Relaxed structures from a DFT study of interstitial H near the interface of pseudomorphic Si0.75Ge0.25 on Si(001)

They can include metastable forms and reference structures, such as a clean host or a free molecule. Learned potentials proposed many of the starting structures, and made any amorphous part.

A periodic cell (Ge30HSi210, charge -1), relaxed in r2SCAN:
241
Lattice="12.174 0 0 0 12.174 0 0 0 32.9198" pbc="T T T"
Si 7.917 0.597 0.693
Si 11.566 1.85 0.696
Si 3.038 3.029 0.718
Si 6.681 4.284 0.697
Ge 10.341 5.473 0.715
Si 1.829 6.677 0.711
Si 5.471 7.922 0.712
Ge 9.124 9.136 0.715
Ge 0.632 10.303 0.692
Si 4.269 11.561 0.721
Ge 0.019 0.019 2.087
Si 3.659 1.21 2.087
Ge 7.312 2.44 2.09
Si 10.966 3.632 2.104
Si 2.408 4.848 2.069
Si 6.106 6.106 2.063
Si 9.753 7.312 2.119
Si 1.23 8.471 2.109
Si 4.859 9.734 2.094
Si 8.474 10.976 2.094
Ge 4.253 5.486 3.45
Si 7.918 6.712 3.436
Si 1.861 0.61 3.474
Si 5.47 1.794 3.466
Si 9.165 3.032 3.482
Si 0.597 4.272 3.459
Si 11.581 7.892 3.482
Si 3.039 9.122 3.468
Si 6.672 10.351 3.47
Ge 10.315 11.563 3.495
Si 6.086 0 4.85
Si 7.296 8.511 4.798
Si 10.972 9.706 4.836
Si 2.461 10.961 4.819
Si 9.728 1.237 4.889
Ge 1.215 2.444 4.869
Ge 4.875 3.615 4.89
Ge 8.528 4.884 4.852
Si 0.009 6.075 4.862
Si 3.619 7.312 4.853
Si 7.908 0.618 6.22
Si 1.826 6.676 6.236
Ge 5.488 7.874 6.222
Ge 9.135 9.073 6.213
Ge 0.618 10.364 6.229
Si 4.253 11.582 6.199
Si 11.539 1.825 6.269
Si 3.035 3.037 6.296
Si 6.718 4.242 6.271
Si 10.384 5.459 6.252
Si 12.16 0.024 7.647
Si 3.603 1.174 7.592
Si 7.374 2.43 7.594
Si 10.97 3.65 7.643
Si 2.44 4.87 7.633
Si 6.087 6.039 7.636
Si 9.726 7.241 7.624
Si 1.214 8.498 7.591
Ge 4.892 9.777 7.615
Ge 8.524 10.959 7.628
H 4.93 3.434 7.824
Si 5.378 2.142 8.77
Si 1.816 0.613 8.998
Si 9.15 3.022 9.006
Si 0.621 4.272 9.003
Si 4.27 5.434 8.999
Si 7.903 6.657 8.982
Ge 11.557 7.915 9.006
Ge 3.005 9.154 9.01
Si 6.69 10.402 9.036
Si 10.363 11.573 9.025
Ge 6.073 0.184 10.27
Si 9.728 1.205 10.384
Si 1.259 2.454 10.361
Si 8.482 4.841 10.355
Si 0.027 6.077 10.39
Ge 3.66 7.272 10.399
Ge 7.305 8.521 10.372
Si 10.951 9.762 10.413
Si 2.384 10.99 10.391
Si 4.856 3.683 10.453
Ge 11.594 1.794 11.745
Ge 10.317 5.508 11.734
Ge 4.263 11.601 11.728
Si 7.912 0.619 11.759
Si 3.037 3.053 11.789
Si 6.696 4.261 11.783
Si 1.814 6.679 11.793
Si 5.493 7.883 11.793
Si 9.131 9.165 11.778
Si 0.608 10.341 11.773
Si 3.613 1.225 13.147
Si 7.33 2.441 13.127
Si 9.695 7.34 13.138
Si 1.237 8.523 13.129
Si 8.523 10.986 13.142
Ge 10.955 3.657 13.174
Si 2.438 4.87 13.158
Si 6.099 6.077 13.163
Ge 4.878 9.731 13.167
Si 0.011 12.134 13.166
Si 1.83 0.569 14.519
Ge 5.476 1.831 14.52
Si 9.094 3.069 14.537
Si 0.639 4.263 14.527
Si 4.264 5.481 14.525
Si 7.906 6.711 14.532
Ge 11.551 7.947 14.51
Si 3.025 9.11 14.544
Si 6.729 10.363 14.542
Si 10.348 11.557 14.513
Ge 9.722 1.221 15.91
Ge 1.229 2.417 15.914
Si 4.872 3.681 15.916
Si 8.512 4.89 15.904
Ge 0.012 6.075 15.931
Si 3.657 7.298 15.902
Si 7.313 8.533 15.903
Si 10.943 9.774 15.921
Si 2.431 10.939 15.902
Si 6.085 12.155 15.918
Si 7.88 0.597 17.3
Si 11.559 1.828 17.312
Si 3.075 3.054 17.294
Si 6.696 4.276 17.274
Si 10.322 5.468 17.295
Si 1.862 6.703 17.303
Si 5.483 7.921 17.262
Si 9.129 9.135 17.278
Si 0.606 10.357 17.275
Si 4.253 11.555 17.268
Si 3.661 1.213 18.639
Si 7.297 2.443 18.64
Si 6.087 6.099 18.637
Si 9.737 7.309 18.642
Si 1.221 8.531 18.642
Si 4.867 9.737 18.636
Si 10.947 3.654 18.658
Si 2.444 4.87 18.656
Si 8.514 10.951 18.651
Si 0 12.172 18.652
Si 1.831 0.612 20.003
Si 5.479 1.827 20.007
Si 9.122 3.041 20.011
Si 0.608 4.265 20.008
Si 4.269 5.483 20.01
Si 7.91 6.702 20.005
Si 11.568 7.913 20
Si 3.045 9.136 20.005
Si 6.689 10.344 20.007
Si 10.345 11.562 20.008
Si 6.088 0 21.367
Si 9.736 1.214 21.369
Si 1.217 2.436 21.365
Si 4.871 3.654 21.368
Si 8.518 4.872 21.366
Si 0.001 6.09 21.367
Si 3.652 7.309 21.367
Si 7.3 8.522 21.371
Si 10.956 9.736 21.366
Si 2.438 10.961 21.367
Si 7.913 0.605 22.73
Si 11.565 1.826 22.726
Si 3.042 3.047 22.727
Si 6.696 4.26 22.73
Si 10.347 5.479 22.725
Si 1.826 6.699 22.728
Si 5.476 7.914 22.731
Si 9.13 9.129 22.729
Si 0.609 10.35 22.725
Si 4.262 11.568 22.729
Si 12.173 0.001 24.088
Si 3.651 1.22 24.088
Si 7.305 2.433 24.089
Si 10.956 3.652 24.087
Si 2.433 4.872 24.088
Si 6.086 6.086 24.091
Si 9.739 7.302 24.089
Si 1.216 8.524 24.089
Si 4.87 9.741 24.09
Si 8.522 10.954 24.092
Si 1.825 0.611 25.449
Si 5.478 1.825 25.449
Si 9.131 3.041 25.449
Si 0.608 4.263 25.449
Si 4.26 5.477 25.449
Si 11.564 7.913 25.45
Si 3.043 9.133 25.448
Si 7.914 6.692 25.45
Si 6.695 10.346 25.451
Si 10.348 11.566 25.452
Si 9.739 1.217 26.815
Si 1.217 2.438 26.811
Si 4.869 3.65 26.809
Si 8.519 4.864 26.811
Si 12.172 6.087 26.812
Si 3.651 7.305 26.807
Si 7.306 8.519 26.81
Si 10.957 9.739 26.812
Si 2.435 10.96 26.809
Si 6.085 12.173 26.811
Si 7.91 0.607 28.172
Si 11.567 1.829 28.174
Si 3.045 3.044 28.172
Si 6.692 4.256 28.173
Si 10.345 5.473 28.171
Si 1.827 6.697 28.17
Si 5.478 7.909 28.166
Si 9.13 9.131 28.173
Si 0.611 10.348 28.17
Si 4.259 11.566 28.173
Si 0.006 0.001 29.531
Si 3.653 1.219 29.537
Si 7.299 2.43 29.537
Si 10.956 3.651 29.541
Si 2.437 4.872 29.531
Si 6.078 6.082 29.53
Si 9.733 7.299 29.528
Si 1.221 8.523 29.532
Si 4.873 9.734 29.525
Si 8.521 10.958 29.535
Si 1.829 0.607 30.898
Si 5.474 1.825 30.907
Si 9.124 3.038 30.897
Si 0.616 4.261 30.894
Si 4.256 5.477 30.902
Si 7.902 6.695 30.886
Si 11.563 7.905 30.88
Si 3.055 9.122 30.891
Si 6.691 10.348 30.892
Si 10.353 11.572 30.887
Si 8.493 4.865 32.242
Si 0.018 6.093 32.248
Si 7.276 8.513 32.246
Si 10.955 9.734 32.222
Si 2.475 10.956 32.243
Si 9.744 1.216 32.263
Si 1.221 2.435 32.259
Si 4.857 3.651 32.27
Si 3.65 7.302 32.27
Si 6.087 12.168 32.265

A periodic cell (Ge30HSi210, charge -1), relaxed in r2SCAN:
241
Lattice="12.174 0 0 0 12.174 0 0 0 32.9198" pbc="T T T"
Si 7.914 0.607 0.69
Si 11.565 1.855 0.693
Si 3.037 3.035 0.718
Si 6.679 4.291 0.698
Ge 10.341 5.478 0.718
Si 1.827 6.687 0.714
Si 5.468 7.93 0.713
Ge 9.117 9.142 0.715
Ge 0.625 10.309 0.692
Si 4.267 11.569 0.721
Ge 0.009 0.023 2.088
Si 3.657 1.218 2.088
Ge 7.308 2.447 2.091
Si 10.973 3.635 2.104
Si 2.405 4.855 2.069
Si 6.104 6.114 2.063
Si 9.744 7.316 2.118
Si 1.229 8.483 2.113
Si 4.855 9.743 2.095
Si 8.472 10.988 2.09
Ge 4.248 5.5 3.444
Si 7.913 6.712 3.443
Si 1.855 0.609 3.467
Si 5.465 1.808 3.472
Si 9.17 3.033 3.475
Si 0.601 4.273 3.466
Si 11.572 7.901 3.473
Si 3.039 9.137 3.475
Si 6.671 10.367 3.464
Ge 10.305 11.572 3.503
Si 7.3 8.53 4.786
Si 10.974 9.713 4.836
Si 2.464 10.979 4.831
Si 6.082 0.011 4.851
Si 9.716 1.248 4.9
Ge 1.216 2.431 4.87
Ge 4.864 3.637 4.89
Ge 8.531 4.871 4.851
Si 12.17 6.085 4.851
Si 3.614 7.323 4.852
Si 7.884 0.648 6.235
Si 1.8 6.707 6.22
Ge 5.487 7.918 6.204
Ge 9.136 9.084 6.21
Ge 0.619 10.376 6.232
Si 4.253 11.624 6.216
Si 11.534 1.833 6.27
Si 3.023 3.063 6.297
Si 6.708 4.265 6.269
Si 10.379 5.467 6.251
Si 12.169 0.037 7.648
Si 3.648 1.236 7.63
Si 7.291 2.447 7.63
Si 10.945 3.652 7.643
Si 2.356 4.891 7.595
Si 6.13 6.099 7.595
Si 9.735 7.254 7.625
Si 1.222 8.518 7.596
Ge 4.87 9.796 7.615
Ge 8.532 10.977 7.622
H 4.77 3.857 7.829
Si 4.353 5.159 8.779
Si 1.834 0.621 8.997
Si 5.466 1.865 8.991
Si 9.117 3.026 8.999
Si 0.589 4.276 9.009
Si 7.919 6.666 8.983
Ge 11.568 7.918 9.005
Ge 3.026 9.095 9.034
Si 6.71 10.345 9.012
Si 10.373 11.576 9.027
Ge 3.708 7.113 10.307
Ge 6.117 0.024 10.368
Si 9.73 1.213 10.374
Si 1.258 2.456 10.359
Si 8.48 4.844 10.357
Si 0.031 6.084 10.401
Ge 7.305 8.498 10.394
Si 10.953 9.761 10.413
Si 2.386 10.967 10.369
Si 4.879 3.608 10.454
Ge 11.594 1.798 11.744
Ge 10.316 5.512 11.735
Si 7.946 0.623 11.788
Si 3.037 3.05 11.788
Si 6.696 4.259 11.784
Si 1.85 6.68 11.765
Si 5.455 7.853 11.767
Si 9.134 9.161 11.781
Si 0.613 10.337 11.768
Ge 4.226 11.57 11.761
Si 7.331 2.448 13.136
Si 9.696 7.338 13.144
Si 1.246 8.509 13.112
Si 3.607 1.226 13.153
Ge 10.956 3.661 13.174
Si 2.44 4.875 13.151
Si 6.093 6.077 13.16
Ge 4.881 9.696 13.169
Si 8.53 10.972 13.157
Si 0.013 12.131 13.16
Si 1.827 0.564 14.522
Ge 5.476 1.827 14.523
Si 9.1 3.068 14.543
Si 0.645 4.261 14.522
Si 4.263 5.476 14.524
Si 7.903 6.706 14.529
Ge 11.559 7.945 14.504
Si 3.021 9.101 14.544
Si 6.726 10.355 14.544
Si 10.356 11.554 14.518
Ge 9.725 1.218 15.913
Ge 1.229 2.416 15.913
Si 4.871 3.679 15.917
Si 8.512 4.889 15.905
Ge 0.015 6.073 15.927
Si 3.657 7.293 15.903
Si 7.313 8.527 15.904
Si 10.947 9.767 15.921
Si 2.431 10.933 15.901
Si 6.085 12.15 15.919
Si 7.88 0.595 17.301
Si 11.561 1.827 17.314
Si 3.075 3.051 17.295
Si 6.697 4.273 17.274
Si 10.324 5.467 17.293
Si 1.862 6.7 17.303
Si 5.482 7.918 17.262
Si 9.13 9.132 17.277
Si 0.607 10.353 17.276
Si 4.252 11.552 17.268
Si 3.661 1.211 18.639
Si 7.298 2.441 18.641
Si 6.087 6.096 18.637
Si 9.738 7.306 18.642
Si 1.222 8.528 18.643
Si 4.867 9.735 18.637
Si 10.948 3.654 18.659
Si 2.444 4.868 18.657
Si 8.515 10.949 18.65
Si 0.001 12.17 18.653
Si 1.831 0.611 20.004
Si 5.479 1.825 20.007
Si 9.122 3.04 20.011
Si 0.608 4.264 20.008
Si 4.268 5.482 20.01
Si 7.911 6.701 20.004
Si 11.568 7.912 20.001
Si 3.044 9.135 20.006
Si 6.689 10.342 20.007
Si 10.345 11.561 20.007
Si 6.088 -0.001 21.367
Si 9.736 1.214 21.369
Si 1.217 2.436 21.366
Si 4.871 3.652 21.369
Si 8.518 4.872 21.366
Si 0.001 6.09 21.368
Si 3.652 7.308 21.368
Si 7.301 8.521 21.371
Si 10.956 9.736 21.366
Si 2.438 10.96 21.368
Si 7.912 0.605 22.73
Si 11.564 1.827 22.726
Si 3.042 3.047 22.727
Si 6.696 4.261 22.73
Si 10.346 5.479 22.726
Si 1.826 6.699 22.729
Si 5.476 7.914 22.731
Si 9.129 9.13 22.729
Si 0.608 10.35 22.726
Si 4.262 11.569 22.729
Si 12.172 0.002 24.089
Si 3.651 1.221 24.088
Si 7.304 2.433 24.089
Si 10.955 3.653 24.088
Si 2.433 4.872 24.089
Si 6.085 6.087 24.091
Si 9.738 7.303 24.089
Si 1.216 8.525 24.089
Si 4.869 9.742 24.09
Si 8.522 10.955 24.092
Si 1.824 0.613 25.449
Si 5.477 1.827 25.449
Si 9.13 3.042 25.45
Si 0.607 4.264 25.449
Si 4.259 5.479 25.45
Si 11.563 7.915 25.45
Si 3.042 9.135 25.449
Si 7.913 6.694 25.45
Si 6.695 10.348 25.451
Si 10.347 11.567 25.453
Si 6.084 0.001 26.811
Si 9.739 1.22 26.815
Si 1.216 2.44 26.812
Si 4.868 3.653 26.809
Si 8.518 4.867 26.811
Si 12.171 6.089 26.812
Si 3.65 7.307 26.807
Si 7.305 8.521 26.811
Si 10.956 9.741 26.812
Si 2.434 10.962 26.809
Si 7.908 0.611 28.172
Si 11.566 1.832 28.175
Si 3.044 3.047 28.172
Si 6.691 4.259 28.173
Si 10.344 5.476 28.171
Si 1.826 6.7 28.17
Si 5.477 7.912 28.166
Si 9.129 9.134 28.173
Si 0.61 10.351 28.17
Si 4.258 11.569 28.173
Si 0.004 0.004 29.531
Si 3.652 1.223 29.536
Si 7.297 2.434 29.537
Si 10.955 3.656 29.541
Si 2.436 4.875 29.532
Si 6.077 6.086 29.531
Si 9.731 7.302 29.528
Si 1.22 8.527 29.532
Si 4.87 9.738 29.525
Si 8.519 10.962 29.534
Si 1.828 0.611 30.896
Si 5.473 1.83 30.906
Si 9.123 3.044 30.895
Si 0.615 4.267 30.896
Si 4.255 5.482 30.903
Si 7.9 6.699 30.888
Si 11.561 7.909 30.88
Si 3.052 9.128 30.893
Si 6.689 10.353 30.89
Si 10.35 11.576 30.888
Si 8.493 4.87 32.243
Si 0.016 6.1 32.249
Si 7.272 8.52 32.245
Si 10.95 9.737 32.222
Si 2.471 10.962 32.245
Si 6.085 0 32.263
Si 9.742 1.223 32.261
Si 1.222 2.439 32.258
Si 4.856 3.657 32.27
Si 3.648 7.307 32.272

A periodic cell (Ge30HSi210, charge -1), relaxed in r2SCAN:
241
Lattice="12.174 0 0 0 12.174 0 0 0 32.9198" pbc="T T T"
Si 7.917 0.601 0.692
Si 11.567 1.856 0.695
Si 3.04 3.032 0.715
Si 6.682 4.286 0.696
Ge 10.346 5.475 0.72
Si 1.831 6.684 0.713
Si 5.471 7.922 0.708
Ge 9.124 9.135 0.717
Ge 0.629 10.311 0.691
Si 4.272 11.564 0.716
Ge 0.02 0.029 2.088
Si 3.667 1.215 2.082
Ge 7.314 2.444 2.091
Si 10.973 3.633 2.112
Si 2.411 4.851 2.068
Si 6.108 6.108 2.062
Si 9.752 7.31 2.125
Si 1.23 8.482 2.107
Si 4.858 9.735 2.086
Si 8.476 10.98 2.09
Ge 4.252 5.495 3.448
Si 7.914 6.711 3.444
Si 1.873 0.609 3.469
Si 5.472 1.798 3.469
Si 9.168 3.031 3.484
Si 0.608 4.276 3.467
Si 11.584 7.895 3.48
Si 3.038 9.137 3.464
Si 6.672 10.348 3.458
Ge 10.314 11.574 3.494
Si 3.611 7.325 4.839
Si 7.293 8.518 4.795
Si 10.979 9.717 4.825
Si 2.47 10.973 4.83
Si 6.09 12.168 4.835
Si 9.724 1.241 4.897
Ge 1.224 2.433 4.87
Ge 4.883 3.629 4.889
Ge 8.534 4.879 4.86
Si 0.007 6.078 4.865
Si 7.883 0.636 6.216
Si 1.829 6.682 6.231
Ge 5.476 7.876 6.204
Ge 9.142 9.089 6.195
Ge 0.623 10.365 6.228
Si 4.265 11.616 6.206
Si 11.548 1.823 6.264
Si 3.039 3.053 6.295
Si 6.719 4.255 6.28
Si 10.385 5.465 6.262
Si 0.003 0.026 7.646
Si 3.665 1.226 7.63
Si 7.317 2.43 7.624
Si 10.989 3.644 7.635
Si 2.439 4.884 7.64
Si 6.094 6.062 7.638
Si 9.746 7.274 7.615
Si 1.219 8.498 7.591
Ge 4.889 9.784 7.598
Ge 8.541 10.977 7.612
Si 7.915 6.728 8.947
Si 1.835 0.632 8.995
Si 5.484 1.867 8.988
Si 9.172 2.979 8.964
Si 0.621 4.274 9.014
Si 4.277 5.45 9
Ge 11.576 7.901 9.014
Ge 3.016 9.146 9.005
Si 6.711 10.367 9.005
Si 10.381 11.562 9.027
H 6.908 4.317 9.194
Si 8.191 4.747 10.136
Ge 6.111 0.036 10.376
Si 9.746 1.197 10.374
Si 1.239 2.449 10.367
Si 4.865 3.648 10.398
Si 12.154 6.053 10.415
Ge 3.651 7.266 10.414
Ge 7.323 8.531 10.388
Si 10.956 9.749 10.41
Si 2.379 10.987 10.377
Ge 10.166 5.458 11.626
Si 7.948 0.633 11.787
Ge 11.583 1.803 11.761
Si 3.032 3.052 11.755
Si 6.644 4.246 11.819
Si 1.789 6.665 11.785
Si 5.502 7.869 11.792
Si 9.147 9.155 11.795
Si 0.607 10.341 11.77
Ge 4.221 11.58 11.767
Si 3.605 1.243 13.148
Ge 10.936 3.701 13.142
Si 2.436 4.862 13.148
Si 9.707 7.295 13.109
Si 1.233 8.518 13.124
Si 7.323 2.447 13.153
Si 6.089 6.071 13.186
Ge 4.879 9.708 13.18
Si 8.531 10.974 13.153
Si 0.009 12.136 13.165
Si 1.826 0.571 14.521
Ge 5.471 1.82 14.532
Si 9.108 3.074 14.536
Si 0.628 4.256 14.508
Si 4.249 5.482 14.531
Si 7.918 6.71 14.525
Ge 11.538 7.94 14.497
Si 3.016 9.103 14.548
Si 6.731 10.357 14.548
Si 10.353 11.557 14.521
Ge 9.722 1.224 15.91
Ge 1.224 2.422 15.91
Si 4.867 3.68 15.917
Si 8.511 4.888 15.902
Ge 0.012 6.072 15.919
Si 3.647 7.295 15.911
Si 7.315 8.523 15.901
Si 10.944 9.766 15.918
Si 2.429 10.938 15.901
Si 6.079 12.146 15.926
Si 7.879 0.595 17.299
Si 11.559 1.828 17.313
Si 3.07 3.051 17.294
Si 6.695 4.274 17.272
Si 10.323 5.467 17.289
Si 1.851 6.701 17.305
Si 5.481 7.917 17.26
Si 9.128 9.133 17.277
Si 0.602 10.355 17.273
Si 4.248 11.549 17.273
Si 3.658 1.211 18.639
Si 7.294 2.441 18.639
Si 6.085 6.095 18.637
Si 9.736 7.305 18.64
Si 1.215 8.53 18.643
Si 4.864 9.731 18.638
Si 8.513 10.949 18.65
Si 10.946 3.655 18.657
Si 2.44 4.868 18.656
Si 0 12.171 18.651
Si 1.829 0.611 20.004
Si 5.477 1.825 20.006
Si 9.12 3.04 20.008
Si 0.606 4.264 20.008
Si 4.266 5.481 20.009
Si 7.909 6.7 20.002
Si 11.563 7.913 20.001
Si 3.041 9.132 20.006
Si 6.687 10.341 20.006
Si 10.343 11.561 20.006
Si 9.734 1.214 21.367
Si 1.215 2.436 21.366
Si 4.869 3.652 21.367
Si 8.516 4.871 21.364
Si 12.173 6.09 21.367
Si 3.649 7.306 21.368
Si 7.299 8.52 21.37
Si 10.953 9.736 21.366
Si 2.436 10.959 21.367
Si 6.087 12.172 21.366
Si 7.911 0.604 22.729
Si 11.562 1.825 22.725
Si 3.041 3.046 22.727
Si 6.694 4.26 22.729
Si 10.345 5.478 22.724
Si 1.824 6.697 22.729
Si 5.474 7.913 22.73
Si 9.127 9.129 22.729
Si 0.607 10.349 22.725
Si 4.26 11.567 22.728
Si 12.171 0 24.088
Si 3.65 1.22 24.087
Si 7.304 2.432 24.088
Si 10.954 3.652 24.087
Si 2.432 4.871 24.089
Si 6.084 6.086 24.09
Si 9.737 7.302 24.088
Si 1.215 8.524 24.089
Si 4.869 9.741 24.089
Si 8.521 10.954 24.092
Si 1.823 0.611 25.448
Si 5.477 1.825 25.448
Si 9.129 3.041 25.449
Si 0.606 4.262 25.449
Si 4.258 5.478 25.449
Si 7.912 6.693 25.449
Si 11.563 7.913 25.449
Si 3.042 9.133 25.448
Si 6.694 10.346 25.451
Si 10.347 11.566 25.452
Si 6.084 -0.001 26.81
Si 9.739 1.218 26.814
Si 1.216 2.437 26.811
Si 4.868 3.651 26.808
Si 8.519 4.865 26.811
Si 12.172 6.087 26.812
Si 3.651 7.306 26.806
Si 7.306 8.519 26.81
Si 10.956 9.739 26.811
Si 2.434 10.96 26.809
Si 7.909 0.608 28.171
Si 11.566 1.829 28.174
Si 3.044 3.045 28.17
Si 6.692 4.257 28.172
Si 10.344 5.474 28.171
Si 1.827 6.698 28.169
Si 5.478 7.909 28.166
Si 9.13 9.131 28.172
Si 0.61 10.349 28.17
Si 4.258 11.567 28.173
Si 0.005 0.002 29.531
Si 3.652 1.221 29.535
Si 7.299 2.432 29.536
Si 10.956 3.654 29.54
Si 2.437 4.873 29.529
Si 6.08 6.083 29.53
Si 9.734 7.3 29.529
Si 1.221 8.524 29.531
Si 4.873 9.735 29.525
Si 8.521 10.959 29.534
Si 1.828 0.609 30.896
Si 5.475 1.827 30.904
Si 9.125 3.04 30.896
Si 0.617 4.266 30.893
Si 4.257 5.478 30.9
Si 7.904 6.695 30.887
Si 11.564 7.908 30.881
Si 3.055 9.125 30.891
Si 6.692 10.348 30.891
Si 10.351 11.574 30.888
Si 8.497 4.866 32.244
Si 0.02 6.097 32.25
Si 7.277 8.515 32.246
Si 10.953 9.736 32.223
Si 2.475 10.96 32.242
Si 9.745 1.219 32.263
Si 1.222 2.439 32.257
Si 4.859 3.654 32.268
Si 3.651 7.302 32.268
Si 6.089 12.171 32.261
